Relaxed structures: amorphous SiO2/HfO2 with an oxide layer of 50% In and 50% W

Each slab has the added oxide between SiO2 below and HfO2 above. Learned potentials melted, quenched and relaxed it. DFT then relaxed only its middle, for up to 12 steps.

A slab (Hf24In4O114Si24W4), relaxed in r2SCAN:
170
Lattice="10.5 0 0 0 10.5 0 0 0 30" pbc="T T F"
O 6.418 1.572 5.441
O 4.098 6.416 5.442
O 6.151 4.342 5.467
O 1.29 6.825 5.486
O 8.534 3.008 5.614
O 9.166 7.465 5.586
O 7.341 9.453 5.747
O 0.769 2.7 6.013
Si 6.956 3.012 6.01
O 6.619 6.899 6.018
O 4.811 10.078 6.006
O 10.021 4.987 6.076
Si 5.498 5.743 6.074
Si 6.309 0.128 6.2
Si 10.364 6.546 6.216
Si 2.75 7.057 6.181
Si 7.791 7.989 6.301
Si 9.867 3.431 6.421
O 2.774 8.665 6.412
O 2.642 0.963 6.471
Si 3.431 10.082 6.835
Si 2.055 2.389 6.969
O 3.116 3.634 6.989
O 6.863 2.955 7.643
O 5.06 5.32 7.581
O 2.64 6.227 7.575
O 6.517 0.387 7.785
O 10.346 6.828 7.827
Si 3.524 4.917 7.934
O 8.091 8.083 7.908
O 9.66 3.035 7.996
O 3.594 10.123 8.441
O 1.585 2.335 8.527
Si 6.589 1.735 8.671
Si 9.029 7.041 8.747
O 8.13 5.674 8.921
Si 0.289 3.056 9.14
O 5.113 2.185 9.293
O 3.576 4.382 9.468
O 0.799 4.528 9.569
Si 3.855 9.476 9.936
O 7.367 1.192 9.994
O 9.538 7.907 9.997
Si 4.09 3.02 10.23
O 3.68 7.856 10.226
O 10.106 2.491 10.444
O 5.349 9.927 10.409
O 9.868 0.026 10.623
Si 7.991 5.601 10.635
O 2.838 2.136 10.716
O 6.798 4.547 10.869
O 2.683 10.07 10.864
Si 6.662 0.141 11.049
Si 0.616 5.028 11.093
Si 9.352 9.095 11.061
O 9.508 5.328 11.203
O 1.748 6.205 11.211
O 7.75 9.421 11.44
Si 3.223 6.896 11.48
Si 10.03 1.364 11.578
O 7.537 6.831 11.591
Si 2.483 0.924 11.714
O 4.708 3.44 11.661
O 4.542 5.995 11.897
Si 5.607 4.721 12.016
O 0.966 1.04 12.24
O 0.853 4.026 12.333
O 6.35 0.94 12.403
O 9.919 8.517 12.459
O 8.955 1.788 12.677
O 2.779 7.739 12.835
O 3.337 0.86 13.06
Hf 7.938 7.904 13.257
O 6.376 4.54 13.431
O 5.741 9.014 13.463
In 8.061 3.332 13.696
In 0.87 7.45 13.8
Si 0.759 4.006 13.976
Hf 6.424 0.193 14.225
O 9.353 6.874 14.249
O 1.523 5.388 14.423
In 4.103 8.251 14.371
O 8.222 9.688 14.399
O 1.265 2.567 14.462
O 9.715 4.233 14.534
O 6.648 7.057 14.575
Hf 2.604 1.164 14.877
O 6.849 2.177 15.022
O 2.613 9.441 15.164
O 4.716 0.786 15.255
O 3.556 3.008 15.412
O 4.25 6.388 15.359
O 1.008 7.458 15.949
W 5.193 2.507 15.968
W 6.159 6.092 15.991
O 9.782 0.541 16.126
O 7.84 5.431 16.153
Hf 9.818 6.016 16.165
O 5.649 4.276 16.372
W 8.503 9.717 16.403
O 6.759 10.066 16.426
In 2.58 5.674 16.49
O 8.885 7.997 16.56
O 1.642 0.738 16.682
O 0.775 4.657 16.851
Hf 2.137 8.917 17.222
O 5.944 7.26 17.268
O 5.051 2.085 17.637
O 3.958 9.332 17.687
W 0.248 0.908 17.913
O 3.772 4.95 18.089
O 2.42 7.151 18.148
O 9.349 2.352 18.213
O 9.51 5.783 18.217
O 8.897 10.164 18.184
O 0.861 9.848 18.617
O 1.213 2.171 18.745
Hf 0.22 4.089 18.713
Hf 5.365 3.849 18.929
Hf 5.363 8.591 18.926
O 6.89 4.994 19.109
O 7.191 7.697 19.408
O 6.409 2.362 19.726
O 6.387 10.061 19.653
Hf 3.096 5.964 19.826
O 1.414 4.992 19.869
Hf 8.36 6.136 19.874
Hf 8.265 2.422 20.018
Hf 8.238 9.404 20.044
O 9.317 4.183 20.34
O 4.32 7.627 20.295
O 9.244 0.729 20.45
O 4.344 4.453 20.47
O 9.461 7.793 20.463
O 2.988 2.515 22.099
O 8.238 2.515 22.102
O 2.988 6.017 22.099
O 8.238 6.016 22.101
O 2.989 9.515 22.098
O 8.238 9.513 22.1
O 0.266 2.512 22.301
O 5.517 2.514 22.297
O 0.266 6.012 22.299
O 5.517 6.013 22.296
O 0.267 9.512 22.298
O 5.516 9.514 22.295
Hf 4.405 0.765 22.583
Hf 9.655 0.76 22.586
Hf 4.405 4.265 22.582
Hf 9.654 4.261 22.587
Hf 4.404 7.764 22.581
Hf 9.654 7.761 22.586
Hf 1.741 2.511 23.686
Hf 6.991 2.513 23.686
Hf 1.742 6.011 23.686
Hf 6.991 6.013 23.686
Hf 1.743 9.51 23.685
Hf 6.99 9.513 23.685
O 0.597 0.76 24.111
O 3.038 0.763 24.055
O 5.846 0.764 24.108
O 8.287 0.762 24.058
O 0.596 4.262 24.114
O 3.037 4.263 24.054
O 5.846 4.265 24.11
O 8.287 4.265 24.06
O 0.598 7.761 24.111
O 3.038 7.764 24.057
O 5.846 7.764 24.108
O 8.287 7.764 24.061

A slab (Hf24In4O114Si24W4), relaxed in r2SCAN:
170
Lattice="10.5 0 0 0 10.5 0 0 0 30" pbc="T T F"
O 2.559 4.74 5.209
O 4.433 6.752 5.222
O 5.259 4.156 5.278
O 10.474 4.151 5.545
Si 4.066 5.213 5.656
O 2.59 8.597 5.655
O 5.133 9.379 5.718
O 5.955 1.586 5.763
O 10.284 9.016 5.933
O 7.864 3.404 5.956
Si 6.244 3.152 6.143
Si 4.122 8.143 6.061
Si 1.242 4.993 6.16
O 0.971 6.608 6.191
O 7.634 10.082 6.219
Si 6.064 0.06 6.377
Si 1.165 8.214 6.363
Si 9.262 3.897 6.62
Si 8.955 9.348 6.859
O 3.843 5.244 7.255
O 9.126 5.378 7.262
O 8.441 7.936 7.433
O 5.896 3.523 7.689
O 1.379 4.453 7.712
O 4.256 7.725 7.66
O 9.848 2.943 7.835
O 5.434 0.229 7.876
O 1.408 8.662 7.896
O 6.817 6.023 8.036
Si 8.358 6.497 8.112
O 9.446 10.3 8.073
Si 3.867 6.323 8.449
Si 6.134 4.733 8.75
Si 0.545 3.571 8.809
O 2.623 6.802 9.344
Si 5.762 0.642 9.395
O 7.37 0.832 9.415
O 4.845 5.463 9.445
Si 1.904 8.279 9.39
Si 8.673 10.364 9.484
O 1.507 2.539 9.581
O 8.676 6.578 9.709
O 5.096 2.033 9.917
O 7.148 4.177 9.878
O 10.34 4.496 9.921
O 7.994 8.989 9.943
O 2.761 9.446 10.074
O 0.625 7.971 10.334
O 5.096 10.017 10.425
O 9.664 0.32 10.691
Si 8.106 7.629 10.816
Si 1.911 2.456 11.169
Si 3.492 10.373 11.271
O 8.354 2.333 11.387
Si 7.493 3.682 11.364
O 2.164 0.882 11.475
Si 4.772 2.456 11.487
O 3.331 3.228 11.451
Si 10.274 4.521 11.536
O 6.678 7.403 11.504
Si 0.285 7.465 11.82
Si 8.843 0.935 11.943
O 0.689 3.216 11.986
O 6.035 3.343 12.047
O 8.687 4.637 12.007
O 9.217 7.812 12.014
O 0.498 5.871 12.079
O 4.516 1.012 12.203
In 5.928 9.129 12.27
O 7.52 0.048 12.375
O 3.689 9.159 12.485
O 1.213 8.242 12.897
O 9.467 0.866 13.431
Si 2.669 8.409 13.561
O 3.326 6.922 13.823
O 4.221 4.274 14.136
O 6.574 9.319 14.28
W 8 10.47 14.409
O 1.61 4.514 14.934
W 3.191 5.384 14.888
O 2.598 9.198 14.948
O 7.392 1.266 15.337
O 9.15 9.608 15.521
O 1.507 6.946 16.197
In 0.259 5.367 16.253
O 8.791 5.408 16.402
O 3.893 5.598 16.528
Hf 1.976 8.75 16.772
O 4.92 0.222 17.047
O 2.166 0.45 17.072
O 6.634 7.341 17.423
In 9.277 10.363 17.44
O 9.885 1.878 17.516
O 3.513 2.883 17.596
W 3.611 1.121 17.869
Hf 7.64 5.733 17.875
O 0.184 8.858 17.881
O 0.668 4.213 18.009
O 3.508 8.495 17.998
Hf 5.841 9.043 17.974
O 7.433 10.104 18.168
O 6.202 4.275 18.34
In 4.122 4.755 18.382
W 10.299 2.938 18.922
O 8.616 4.104 19.129
O 5.313 1.678 19.358
O 8.82 6.579 19.358
O 3.226 0.374 19.494
O 4.789 6.528 19.505
O 1.1 1.943 19.637
Hf 6.935 2.785 19.617
O 1.721 6.666 19.614
Hf 10.447 7.905 19.727
O 8.743 1.78 19.764
O 5.338 9.187 19.897
Hf 3.386 8.143 20.084
O 1.426 9.123 20.33
O 3.432 4.406 20.417
O 9.137 9.225 20.381
O 0.035 4.197 20.758
Hf 4.926 0.394 21.022
Hf 8.727 5.381 21.029
Hf 1.835 0.437 21.122
O 6.791 4.109 21.078
Hf 1.752 5.311 21.071
Hf 8.712 0.385 21.192
Hf 5.266 5.557 21.179
O 6.84 1.232 21.508
O 6.97 6.582 21.597
O 10.34 6.682 21.552
O 3.487 9.526 21.575
O 10.462 1.124 21.713
O 3.416 1.615 21.688
O 3.431 6.703 21.671
O 1.673 0.243 23.268
O 5.171 0.244 23.268
O 8.674 0.244 23.269
O 1.671 5.495 23.267
O 5.173 5.495 23.267
O 8.674 5.494 23.265
O 1.672 2.769 23.46
O 5.173 2.77 23.462
O 8.67 2.77 23.46
O 1.671 8.021 23.459
O 5.172 8.021 23.462
O 8.672 8.02 23.46
Hf 3.421 6.906 23.749
Hf 6.921 6.906 23.749
Hf 10.421 6.905 23.749
Hf 3.422 1.654 23.751
Hf 6.921 1.655 23.751
Hf 10.421 1.655 23.75
Hf 1.672 4.241 24.849
Hf 5.173 4.241 24.85
Hf 8.672 4.242 24.85
Hf 1.672 9.491 24.851
Hf 5.173 9.491 24.852
Hf 8.673 9.491 24.852
O 3.422 0.285 25.226
O 6.922 0.284 25.225
O 10.423 0.285 25.225
O 3.421 5.535 25.223
O 6.924 5.534 25.223
O 10.421 5.535 25.223
O 3.422 3.094 25.276
O 6.921 3.093 25.278
O 10.421 3.094 25.273
O 3.421 8.343 25.275
O 6.922 8.343 25.277
O 10.422 8.343 25.274

A slab (Hf24In4O114Si24W4), relaxed in r2SCAN:
170
Lattice="10.5 0 0 0 10.5 0 0 0 30" pbc="T T F"
O 8.712 0.802 5.314
O 0.924 1.578 5.429
O 3.571 0.845 5.481
O 3.072 6.178 5.47
O 9.361 3.34 5.556
O 2.744 3.464 5.57
O 6.132 10.405 5.712
O 8.337 8.736 5.755
Si 9.87 1.815 5.894
O 0.664 5.128 5.877
O 4.128 8.732 5.94
Si 2.43 1.911 5.998
O 8.807 6.131 5.965
Si 2.249 4.91 6.118
Si 7.721 10.218 6.058
Si 4.583 10.281 6.239
Si 9.651 4.77 6.3
Si 3.612 7.319 6.526
Si 8.448 7.494 6.796
O 4.711 6.505 7.404
O 9.931 1.533 7.497
O 7.008 7.413 7.49
O 2.352 7.602 7.536
O 2.51 1.845 7.625
O 2.392 4.998 7.743
O 7.852 10.403 7.67
O 4.439 0.126 7.842
O 9.295 4.494 7.872
O 9.434 7.773 8.074
O 7.606 2.42 8.166
O 6.715 4.896 8.254
Si 6.062 6.389 8.265
Si 8.604 1.15 8.351
Si 3.667 1.329 8.644
Si 7.96 3.932 8.625
Si 2.115 6.365 8.575
O 4.771 2.489 9.02
O 0.659 6.47 9.303
Si 9.873 7.404 9.587
O 5.796 6.922 9.745
O 9.126 0.785 9.815
O 2.912 0.639 9.905
O 3.014 6.415 9.917
O 8.65 3.99 10.056
O 10.179 8.848 10.222
Si 5.221 3.045 10.561
O 4.984 4.638 10.724
O 8.898 6.671 10.684
Si 9.777 10.253 10.889
O 2.398 8.728 10.99
O 6.762 2.782 11.077
Si 5.387 6.17 11.112
Si 2.32 10.34 11.185
Si 2.81 7.214 11.316
O 0.749 0.262 11.451
Si 8.227 3.389 11.461
O 4.373 2.256 11.664
O 9.298 2.331 12.039
O 4.275 6.994 11.957
O 8.586 10.032 11.955
Si 8.241 6.208 12.116
O 6.646 6.292 12.066
O 3.288 0.129 12.464
O 8.45 4.629 12.473
O 1.819 6.54 12.452
O 6.097 0.461 12.629
Si 4.601 1.093 12.784
Si 7.559 10.446 13.162
O 1.152 2.768 13.398
O 8.717 7.022 13.393
W 10.009 2.179 13.799
O 8.401 1.048 14.027
O 7.234 9.1 14
O 4.359 1.617 14.272
W 1.827 6.665 14.346
Si 8.454 8.155 14.526
O 9.807 8.995 14.609
O 0.464 0.837 14.736
O 2.241 8.275 14.705
In 2.444 1.621 14.855
O 0.226 6.338 14.967
O 9.537 3.292 15.073
O 2.884 5.656 15.421
O 8.079 7.584 16.04
Hf 10.145 10.098 16.242
O 2.445 3.091 16.275
O 2.595 10.482 16.312
O 8.231 10.246 16.576
O 5.379 9.356 16.715
In 9.724 6.413 16.88
O 4.71 4.542 16.956
O 8.273 4.879 17.021
W 2.911 4.605 17.15
In 9.149 3.002 17.166
O 0.314 8.532 17.224
O 1.088 5.298 17.384
W 3.807 9.782 17.424
O 10.444 1.314 17.493
Hf 7.278 8.92 17.656
In 6.502 4.825 18.178
O 3.261 8.395 18.312
O 7.565 2.72 18.506
O 3.265 5.772 18.636
O 4.149 0.55 18.707
O 2.283 3.412 18.808
O 6.588 7.045 18.773
O 8.858 9.2 18.911
O 10.164 3.508 19.005
O 9.909 6.635 18.953
O 6.65 10.269 19.06
Hf 0.861 1.773 19.313
O 5.137 3.447 19.297
Hf 0.263 8.507 19.302
Hf 6.116 1.644 19.444
O 1.552 10.254 19.472
Hf 0.845 5.29 19.557
O 7.573 4.9 20.178
O 1.534 7.248 20.185
Hf 3.448 6.826 20.409
Hf 8.754 3.334 20.54
Hf 3.533 3.437 20.501
Hf 3.28 0.011 20.626
Hf 6.881 6.679 20.748
Hf 8.227 10.065 20.678
O 10.055 1.615 20.831
O 2.292 1.83 20.763
O 7.471 1.61 20.871
O 2.429 5.044 20.935
O 4.201 8.69 20.934
O 4.733 1.509 21.028
O 5.075 5.63 20.987
O 10.118 4.848 21.088
O 9.968 8.958 21.095
O 7.107 8.592 21.181
O 3.508 3.395 22.681
O 8.762 3.413 22.681
O 3.513 6.884 22.687
O 8.765 6.912 22.679
O 3.507 10.407 22.69
O 8.76 10.402 22.689
O 0.785 3.406 22.883
O 6.037 3.404 22.869
O 0.792 6.907 22.88
O 6.038 6.9 22.87
O 0.786 10.403 22.895
O 6.032 10.405 22.884
Hf 4.916 1.655 23.171
Hf 10.173 1.656 23.173
Hf 4.917 5.15 23.165
Hf 10.173 5.159 23.166
Hf 4.924 8.65 23.168
Hf 10.173 8.653 23.178
Hf 2.257 3.402 24.27
Hf 7.501 3.408 24.261
Hf 2.256 6.898 24.272
Hf 7.506 6.904 24.261
Hf 2.257 10.402 24.279
Hf 7.504 10.406 24.269
O 3.547 1.655 24.647
O 8.793 1.662 24.635
O 3.546 5.141 24.641
O 8.793 5.163 24.632
O 3.548 8.646 24.635
O 8.796 8.655 24.645
O 1.106 1.657 24.703
O 6.354 1.661 24.694
O 1.103 5.156 24.699
O 6.352 5.155 24.69
O 1.108 8.648 24.709
O 6.357 8.652 24.693

A slab (Hf24In4O114Si24W4), relaxed in r2SCAN:
170
Lattice="10.5 0 0 0 10.5 0 0 0 30" pbc="T T F"
O 4.519 5.859 5.256
O 6.736 7.377 5.395
O 4.384 8.617 5.358
O 4.951 3.143 5.591
O 8.844 5.83 5.734
O 5.227 0.574 5.793
Si 5.155 7.275 5.779
O 8.979 3.137 5.933
O 2.621 10.382 6.045
O 0.638 4.596 6.19
Si 4.517 4.554 6.247
Si 8.043 7.101 6.33
Si 4.161 9.939 6.265
O 8.569 0.456 6.439
Si 9.541 4.578 6.449
O 9.036 8.365 6.392
O 1.422 2.11 6.5
Si 5.426 1.963 6.608
O 3.075 4.313 6.941
Si 8.461 1.982 6.954
Si 1.598 0.597 7.081
Si 1.624 3.633 7.055
O 6.899 2.22 7.174
Si 9.264 9.726 7.229
O 0.322 10.137 7.273
O 5.689 4.797 7.354
O 5.017 7.252 7.406
O 7.51 6.721 7.828
O 4.37 9.854 7.904
O 4.508 1.939 7.962
O 9.303 4.631 8.083
Si 6.006 6.187 8.127
O 9.339 2.092 8.336
O 2.257 0.732 8.559
O 1.1 3.578 8.608
Si 3.866 0.668 8.745
O 8.564 9.489 8.696
Si 10.008 3.449 8.968
O 5.68 6.254 9.697
O 4.07 0.901 10.312
Si 8.882 9.439 10.273
O 9.989 3.27 10.555
O 9.087 0.482 10.715
O 10.145 8.537 10.799
O 7.547 8.928 11.079
Si 5.39 6.507 11.269
O 1.606 1.627 11.414
O 2.198 8.563 11.537
Si 3.211 1.3 11.643
O 4.647 7.918 11.64
Si 0.401 2.671 11.779
O 4.645 5.153 11.765
O 7.33 2.193 11.926
O 6.831 6.543 12.021
Si 0.697 8.238 12.018
Si 8.563 1.192 12.063
O 3.69 2.739 12.215
O 0.836 3.997 12.544
O 0.737 6.668 12.479
Si 3.523 8.811 12.472
O 3.587 10.478 12.55
O 9.859 1.884 12.748
Si 7.587 8.936 12.7
Si 4.02 4.185 12.911
O 8.068 10.475 13.052
O 0.424 9.307 13.245
Si 1.223 5.351 13.294
O 8.627 7.798 13.274
O 2.816 5.114 13.527
In 6.806 3.087 13.632
O 8.073 4.737 13.656
W 7.423 6.376 13.843
O 6.416 8.826 13.841
O 3.372 8.296 13.992
O 4.995 3.752 14.113
O 5.755 6.263 14.354
O 0.513 5.421 14.761
O 1.845 0.415 15.14
W 0.452 9.73 15.096
O 9.332 10.412 15.198
O 7.268 1.961 15.32
In 7.226 10.184 15.25
O 0.645 7.912 15.385
O 8.084 6.598 15.641
In 4.333 7.485 15.591
O 5.392 0.589 15.944
W 0.886 6.286 16.405
O 2.629 6.344 16.484
In 3.36 0.475 16.572
O 5.676 6.621 16.881
O 7.363 8.696 16.929
W 6.293 2.01 16.96
Si 7.221 7.005 16.964
O 0.463 9.826 16.998
O 6.901 3.731 17.121
O 3.877 9.01 17.054
O 4.33 2.438 17.203
O 0.502 4.69 17.292
O 7.535 0.866 17.671
O 0.209 7.226 17.83
O 7.879 6.322 18.346
O 2.434 0.069 18.661
O 5.431 0.11 18.843
Hf 0.592 9.193 18.776
Hf 7.251 9.52 18.818
O 2.136 2.625 18.851
Hf 3.987 3.629 18.925
O 5.934 2.601 19.009
O 9.195 3.168 19.07
Hf 0.634 3.99 19.134
O 2.248 8.021 19.058
O 5.761 8.136 19.064
O 9.11 8.792 19.148
Hf 3.964 9.145 19.124
Hf 7.339 4.188 19.19
O 2.568 5.043 19.457
O 5.376 5.055 19.459
O 0.251 0.369 20.07
O 0.154 5.6 20.214
Hf 9.101 7.007 20.238
O 7.566 0.372 20.38
Hf 2.156 1.253 20.353
Hf 5.657 1.251 20.507
Hf 9.165 1.661 20.483
Hf 2.002 6.689 20.463
Hf 5.886 6.731 20.467
O 3.969 2.693 20.744
O 7.647 5.548 20.67
O 3.859 0.081 20.78
O 3.962 7.62 20.846
O 0.507 2.755 20.932
O 0.416 8.02 20.876
O 7.428 8.085 20.918
O 7.425 2.852 20.951
O 2.196 6.855 22.537
O 5.689 6.85 22.541
O 9.187 6.851 22.538
O 2.199 1.599 22.562
O 5.691 1.597 22.564
O 9.186 1.596 22.564
O 2.196 4.125 22.747
O 2.198 9.382 22.735
O 5.7 9.38 22.738
O 9.196 9.38 22.736
O 5.691 4.123 22.758
O 9.192 4.122 22.753
Hf 0.444 3.011 23.045
Hf 3.943 3.007 23.049
Hf 0.446 8.265 23.016
Hf 3.947 8.263 23.017
Hf 7.446 8.262 23.02
Hf 7.441 3.009 23.051
Hf 2.199 0.341 24.14
Hf 5.698 0.341 24.142
Hf 9.196 0.341 24.141
Hf 2.195 5.603 24.126
Hf 5.691 5.603 24.133
Hf 9.193 5.603 24.128
O 0.445 1.636 24.515
O 3.945 1.635 24.524
O 7.441 1.637 24.525
O 0.443 6.895 24.488
O 3.941 6.895 24.495
O 7.441 6.895 24.496
O 0.445 4.455 24.562
O 3.94 4.453 24.57
O 7.443 4.456 24.568
O 0.448 9.693 24.554
O 3.949 9.691 24.554
O 7.45 9.692 24.559

A slab (Hf24In4O114Si24W4), relaxed in r2SCAN:
170
Lattice="10.5 0 0 0 10.5 0 0 0 30" pbc="T T F"
O 7.79 6.24 5.263
O 4.939 6.402 5.314
O 10.41 6.859 5.253
O 6.233 4.165 5.488
O 9.533 4.225 5.593
O 2.525 7.428 5.638
O 0.733 9.463 5.624
O 2.498 0.951 5.803
Si 6.339 5.727 5.818
Si 9.263 5.832 5.845
O 10.414 1.648 5.909
O 7.831 2.153 5.885
O 5.089 1.95 6.047
Si 0.988 7.881 5.973
Si 1.001 0.464 6.251
Si 9.294 2.764 6.319
Si 6.422 2.822 6.355
Si 3.802 6.824 6.43
Si 3.625 1.691 6.714
O 2.949 3.075 7.201
O 6.349 5.993 7.425
O 4.55 7.909 7.395
O 3.467 5.588 7.463
O 9.305 6.053 7.47
O 0.857 7.606 7.576
O 1.061 4.887 7.812
O 0.977 0.293 7.856
O 3.947 0.714 7.948
O 9.174 3.035 7.942
O 6.599 3.22 7.942
O 7.126 8.416 7.899
Si 2.572 4.368 8.075
Si 5.906 7.375 8.13
Si 0.24 6.236 8.205
O 9.079 9.995 8.588
O 6.504 0.295 8.693
Si 7.905 3.385 8.919
Si 7.565 9.588 8.918
Si 0.051 10.426 9.108
Si 4.971 0.547 9.158
O 2.692 3.935 9.644
O 8.066 4.828 9.71
O 5.661 7.174 9.713
O 0.311 6.414 9.786
O 10.37 1.222 10.045
O 0.797 9.295 9.994
O 4.451 9.773 10.006
O 4.89 1.838 10.123
O 7.775 2.342 10.154
O 7.431 9.009 10.441
Si 6.436 7.826 10.984
Si 2.358 3.745 11.24
Si 8.157 5.297 11.29
Si 0.525 6.204 11.382
Si 0.09 1.462 11.626
O 7.31 6.637 11.628
Si 1.158 9.137 11.568
Si 4.202 9.553 11.591
Si 4.78 1.945 11.739
O 1.208 2.651 11.665
O 1.803 5.226 11.68
Si 7.729 2.515 11.771
O 9.661 5.489 11.833
O 2.74 8.959 11.843
O 3.741 3.196 11.966
O 5.365 8.487 12.028
O 0.587 7.691 12.05
O 7.609 4.072 12.176
O 0.6 0.025 12.264
O 4.219 0.515 12.318
O 9.143 1.865 12.299
O 6.306 1.954 12.333
O 0.898 5.566 14.42
O 5.608 4.574 14.88
O 3.59 2.052 14.95
O 5.544 10.216 15.087
O 2.615 9.991 15.342
W 4.072 0.501 15.677
W 1.33 6.06 15.999
O 2.932 6.902 16.027
O 6.156 6.928 16.294
O 1.186 1.933 16.403
O 8.889 1.66 16.478
W 5.765 5.17 16.455
O 0.304 7.386 16.591
In 2.895 3.008 16.929
In 2.107 8.74 16.939
In 6.023 8.843 16.889
O 4.698 1.625 17.144
O 1.28 4.593 17.135
O 7.106 4.187 17.178
O 4.218 4.6 17.291
W 10.335 1.354 17.409
O 4.097 9.637 17.373
O 0.511 10.092 17.489
O 7.433 10.156 17.484
In 6.825 1.747 17.585
O 0.084 2.626 18.727
O 8.089 2.58 19.021
O 9.442 0.477 19.131
O 2.629 3.201 19.084
O 5.852 5.783 19.078
O 2.257 8.462 19.09
O 5.94 8.507 19.125
O 9.391 5.306 19.198
O 2.462 5.763 19.233
O 2.373 0.466 19.297
O 5.928 0.521 19.336
O 5.694 3.243 19.298
Hf 7.495 4.511 19.415
Hf 0.798 4.58 19.363
O 9.386 8.451 19.395
Hf 4.152 9.948 19.537
Hf 4.166 4.633 19.606
Hf 7.713 9.794 19.571
Hf 0.617 9.791 19.671
Hf 9.347 2.006 20.648
Hf 2.377 1.939 20.748
Hf 2.394 7.18 20.737
Hf 5.908 7.199 20.708
Hf 5.961 1.939 20.812
Hf 9.369 7.013 20.774
O 7.593 6.031 20.889
O 0.652 6.053 20.877
O 0.572 0.827 21.02
O 7.749 0.76 21.041
O 4.151 0.886 21.009
O 4.183 6.11 21.031
O 0.656 3.397 21.085
O 4.104 8.637 21.101
O 4.051 3.399 21.246
O 7.655 3.407 21.233
O 0.727 8.548 21.247
O 7.543 8.548 21.213
O 2.381 2.212 22.863
O 5.879 2.211 22.863
O 9.38 2.212 22.864
O 2.378 7.462 22.864
O 5.88 7.462 22.866
O 9.38 7.462 22.866
O 2.383 4.737 23.056
O 5.88 4.737 23.06
O 9.381 4.735 23.063
O 2.381 9.987 23.059
O 5.883 9.986 23.059
O 9.38 9.986 23.064
Hf 0.632 3.623 23.347
Hf 4.131 3.623 23.348
Hf 7.629 3.623 23.348
Hf 4.13 8.874 23.348
Hf 0.631 8.872 23.351
Hf 7.63 8.873 23.353
Hf 2.382 0.959 24.446
Hf 5.881 0.958 24.447
Hf 9.38 0.958 24.448
Hf 2.382 6.207 24.446
Hf 5.88 6.208 24.449
Hf 9.382 6.207 24.449
O 0.631 2.249 24.817
O 7.627 2.25 24.819
O 4.13 2.251 24.819
O 0.631 7.497 24.821
O 4.127 7.501 24.818
O 7.63 7.5 24.824
O 0.634 5.058 24.872
O 4.131 5.06 24.875
O 7.629 5.061 24.873
O 0.631 10.31 24.873
O 4.132 10.311 24.873
O 7.63 10.31 24.878
